Relaxed structures: Fm-3m KF(100) on I-42d AgAlTe2(110)

8 cells of KF(100) on 2 of AgAlTe2(110), with [01-1] along [1-11]; the film is strained by +1.2% and −4.3% in the plane and +0.8% along its normal. The learned potential PET-MAD placed the film on the substrate, for up to three pairs of terminations. DFT then relaxed up to 6 Å on each side of the interface, with the rest of the substrate held and the rest of the film rigid, and the same atoms of each slab alone.

The interface (18 Ag, 18 Al, 56 F, 56 K and 36 Te atoms), relaxed in r2SCAN+rVV10:
184
Lattice="7.5008 0 0 3.2092 14.3747 0 0 0 51.2" pbc="T T F"
Te 7.702 2.845 6.68
Te 5.556 10.032 6.68
Te 2.62 6.29 7.327
Te 7.975 13.478 7.327
Ag 7.16 0.499 7.949
Al 2.142 3.804 7.942
Ag 5.014 7.686 7.949
Al 7.497 10.992 7.942
Ag 6.844 3.458 9.229
Ag 4.699 10.646 9.229
Te 3.977 2.705 9.418
Te 9.332 9.892 9.418
Al 3.734 0.082 9.506
Al 9.089 7.269 9.506
Te 6.652 6.293 9.653
Te 4.506 13.481 9.653
Te 2.865 6.362 11.641
Te 8.22 13.549 11.641
Al 0 0 11.732
Ag 2.677 3.594 11.732
Al 5.355 7.187 11.732
Ag 8.033 10.781 11.732
Te 7.579 2.622 11.823
Te 5.434 9.81 11.823
Te 6.507 6.216 13.882
Te 4.361 13.403 13.882
Ag 3.75 0 13.973
Al 6.428 3.594 13.973
Ag 1.605 7.187 13.973
Al 4.282 10.781 13.973
Te 3.938 2.768 14.064
Te 9.293 9.956 14.064
Te 7.688 2.768 16.123
Te 5.542 9.956 16.123
Ag 0 0 16.214
Al 2.677 3.594 16.214
Ag 5.355 7.187 16.214
Al 8.033 10.781 16.214
Te 2.756 6.216 16.305
Te 8.111 13.403 16.305
Te 3.829 2.622 18.363
Te 9.184 9.81 18.363
Al 3.75 0 18.454
Ag 6.428 3.594 18.454
Te 6.615 6.362 18.545
Al 1.605 7.187 18.454
Ag 4.282 10.781 18.454
Te 4.469 13.549 18.545
Te 2.881 6.364 20.603
Te 8.257 13.497 20.572
Ag 2.632 3.591 20.68
Al 5.367 7.223 20.671
Al 3.235 14.354 20.701
Te 7.535 2.612 20.79
Te 5.407 9.837 20.824
Ag 8.06 10.707 20.776
Te 6.571 6.225 22.775
Te 4.446 13.399 22.818
Al 6.317 3.612 22.895
Te 3.887 2.604 22.969
Al 4.232 10.772 22.998
Ag 1.799 7.027 23.088
Te 9.26 9.876 23.145
Ag 7.222 14.068 23.052
Al 2.29 4.021 24.396
Ag 6.917 0.187 24.485
Ag 4.871 7.439 24.533
Te 7.545 2.89 25.093
Te 5.421 10.066 25.216
Al 7.968 10.884 25.23
Te 2.692 6.197 25.55
Te 7.935 13.442 25.595
F 8.493 10.19 26.728
K 6.512 4.791 28.396
K 2.701 8.326 28.358
K 6.294 8.367 28.435
K 9.995 12.032 28.4
K 6.044 12.127 28.448
K 2.876 1.202 28.473
K 6.562 1.204 28.477
F 0.931 2.979 28.644
F 4.665 3.01 28.621
F 4.211 13.824 28.61
K 2.731 4.779 28.667
F 4.569 6.604 28.651
F 8.251 6.732 28.686
F 4.396 10.2 28.695
F 8.021 13.658 28.823
F 2.544 8.443 31.128
F 6.366 8.45 31.139
F 9.94 11.951 31.148
F 2.849 1.205 31.21
F 6.612 1.203 31.23
K 0.907 3.004 31.215
K 4.679 3.002 31.207
F 6.469 4.816 31.201
K 4.55 6.617 31.213
K 8.277 6.594 31.222
K 4.388 10.191 31.23
F 6.224 11.949 31.158
K 4.241 13.794 31.197
F 2.732 4.822 31.271
K 8.148 10.207 31.319
K 8.004 13.802 31.283
K 2.859 1.217 33.878
K 6.609 1.217 33.878
F 0.916 3.014 33.878
F 4.666 3.014 33.878
K 2.723 4.811 33.878
K 6.474 4.811 33.878
F 4.531 6.608 33.878
F 8.281 6.608 33.878
K 2.588 8.405 33.878
K 6.338 8.405 33.878
F 4.395 10.201 33.878
F 8.146 10.201 33.878
K 6.203 11.998 33.878
K 9.954 11.998 33.878
F 4.26 13.795 33.878
F 8.011 13.795 33.878
F 2.859 1.217 36.537
F 6.609 1.217 36.537
K 0.916 3.014 36.537
K 4.666 3.014 36.537
F 2.723 4.811 36.537
F 6.474 4.811 36.537
K 4.531 6.608 36.537
K 8.281 6.608 36.537
F 2.588 8.405 36.537
F 6.338 8.405 36.537
K 4.395 10.201 36.537
K 8.146 10.201 36.537
F 6.203 11.998 36.537
F 9.954 11.998 36.537
K 4.26 13.795 36.537
K 8.011 13.795 36.537
K 2.859 1.217 39.196
K 6.609 1.217 39.196
F 0.916 3.014 39.196
F 4.666 3.014 39.196
K 2.723 4.811 39.196
K 6.474 4.811 39.196
F 4.531 6.608 39.196
F 8.281 6.608 39.196
K 2.588 8.405 39.196
K 6.338 8.405 39.196
F 4.395 10.201 39.196
F 8.146 10.201 39.196
K 6.203 11.998 39.196
K 9.954 11.998 39.196
F 4.26 13.795 39.196
F 8.011 13.795 39.196
F 2.864 1.226 41.866
F 6.614 1.226 41.866
K 0.924 3.021 41.856
K 4.675 3.021 41.856
F 2.729 4.819 41.866
F 6.479 4.819 41.866
K 4.539 6.615 41.856
K 8.29 6.615 41.856
F 2.593 8.413 41.866
F 6.344 8.413 41.866
K 4.404 10.209 41.856
K 8.155 10.209 41.856
F 6.208 12.007 41.866
F 9.959 12.007 41.866
K 4.269 13.802 41.856
K 8.019 13.802 41.856
K 2.859 1.217 44.519
K 6.609 1.217 44.519
F 0.916 3.014 44.496
F 4.667 3.014 44.496
K 2.723 4.811 44.519
K 6.474 4.811 44.519
F 4.531 6.607 44.496
F 8.282 6.607 44.496
K 2.588 8.405 44.519
K 6.338 8.405 44.519
F 4.396 10.201 44.496
F 8.146 10.201 44.496
K 6.203 11.998 44.519
K 9.954 11.998 44.519
F 4.261 13.794 44.496
F 8.011 13.794 44.496

The strained slab of Fm-3m KF(100) alone (56 F and 56 K atoms), relaxed in r2SCAN+rVV10:
112
Lattice="7.5008 0 0 3.2092 14.3747 0 0 0 30.24" pbc="T T F"
K 2.858 1.219 7.133
K 6.61 1.221 7.14
K 2.722 4.815 7.142
K 6.475 4.814 7.134
K 2.589 8.408 7.135
K 6.339 8.41 7.138
K 6.205 12.002 7.141
K 9.953 12.003 7.136
F 0.916 3.018 7.157
F 4.665 3.018 7.163
F 4.531 6.612 7.158
F 8.281 6.613 7.162
F 4.396 10.208 7.161
F 8.145 10.205 7.158
F 4.26 13.798 7.16
F 8.01 13.801 7.16
F 2.856 1.222 9.798
F 6.611 1.222 9.799
K 0.915 3.017 9.807
K 4.666 3.017 9.811
F 2.721 4.817 9.799
F 6.472 4.815 9.798
K 4.534 6.612 9.803
K 8.278 6.612 9.813
F 2.589 8.41 9.797
F 6.336 8.411 9.799
K 4.396 10.209 9.811
K 8.146 10.203 9.806
F 6.204 12.005 9.799
F 9.951 12.004 9.799
K 4.262 13.798 9.808
K 8.011 13.8 9.808
K 2.862 1.217 12.466
K 6.613 1.217 12.466
F 0.919 3.014 12.466
F 4.67 3.014 12.466
K 2.727 4.811 12.466
K 6.477 4.811 12.466
F 4.534 6.608 12.466
F 8.285 6.608 12.466
K 2.592 8.405 12.466
K 6.342 8.405 12.466
F 4.399 10.201 12.466
F 8.15 10.201 12.466
K 6.207 11.998 12.466
K 9.957 11.998 12.466
F 4.264 13.795 12.466
F 8.014 13.795 12.466
F 2.862 1.217 15.125
F 6.613 1.217 15.125
K 0.919 3.014 15.125
K 4.67 3.014 15.125
F 2.727 4.811 15.125
F 6.477 4.811 15.125
K 4.534 6.608 15.125
K 8.285 6.608 15.125
F 2.592 8.405 15.125
F 6.342 8.405 15.125
K 4.399 10.201 15.125
K 8.15 10.201 15.125
F 6.207 11.998 15.125
F 9.957 11.998 15.125
K 4.264 13.795 15.125
K 8.014 13.795 15.125
K 2.862 1.217 17.784
K 6.613 1.217 17.784
F 0.919 3.014 17.784
F 4.67 3.014 17.784
K 2.727 4.811 17.784
K 6.477 4.811 17.784
F 4.534 6.608 17.784
F 8.285 6.608 17.784
K 2.592 8.405 17.784
K 6.342 8.405 17.784
F 4.399 10.201 17.784
F 8.15 10.201 17.784
K 6.207 11.998 17.784
K 9.957 11.998 17.784
F 4.264 13.795 17.784
F 8.014 13.795 17.784
K 0.928 3.021 20.445
K 4.678 3.021 20.445
K 4.543 6.615 20.445
K 8.293 6.615 20.445
K 4.408 10.209 20.445
K 8.158 10.209 20.445
K 4.272 13.802 20.445
K 8.023 13.802 20.445
F 2.867 1.226 20.454
F 6.618 1.226 20.454
F 2.732 4.819 20.454
F 6.483 4.819 20.454
F 2.597 8.413 20.454
F 6.347 8.413 20.454
F 6.212 12.007 20.454
F 9.962 12.007 20.454
K 2.862 1.217 23.107
K 6.613 1.217 23.107
F 0.92 3.014 23.084
F 4.67 3.014 23.084
K 2.727 4.811 23.107
K 6.477 4.811 23.107
F 4.535 6.607 23.084
F 8.285 6.607 23.084
K 2.592 8.405 23.107
K 6.342 8.405 23.107
F 4.4 10.201 23.084
F 8.15 10.201 23.084
K 6.207 11.998 23.107
K 9.957 11.998 23.107
F 4.264 13.794 23.084
F 8.015 13.794 23.084
